Relaxed crystal structures

NdCrS3 (Pnma), relaxed in r2SCAN:
{"group": "Pnma", "cell": {"a": 7.731, "b": 3.777, "c": 13.153}, "sites": [["Nd", "4c", 0.0908, 0.25, 0.171], ["Cr", "4c", 0.3452, 0.25, 0.9484], ["S", "4c", 0.1955, 0.25, 0.7899], ["S", "4c", 0.3374, 0.25, 0.5047], ["S", "4c", 0.4832, 0.25, 0.1097]]}

YCrS3 (R3c), relaxed in r2SCAN:
{"group": "R3c", "cell": {"a": 6.529, "c": 16.676}, "sites": [["Y", "6a", 0, 0, 0.293], ["Cr", "6a", 0, 0, 0.001], ["S", "18b", 0.0635, 0.3435, 0.0766]]}

CuCrS2 (P63mc), relaxed in HSE06:
{"group": "P6_3mc", "cell": {"a": 3.515, "c": 12.372}, "sites": [["Cr", "2b", "1/3", "2/3", 0], ["Cu", "2b", "1/3", "2/3", 0.2212], ["S", "2a", 0, 0, 0.1143], ["S", "2b", "1/3", "2/3", 0.4002]]}

FeCrS3 (R3c), relaxed in r2SCAN:
{"group": "R3c", "cell": {"a": 6.003, "c": 16.336}, "sites": [["Fe", "6a", 0, 0, 0.15], ["Cr", "6a", 0, 0, 0.3413], ["S", "18b", 0.3147, 0.003, 0.2495]]}
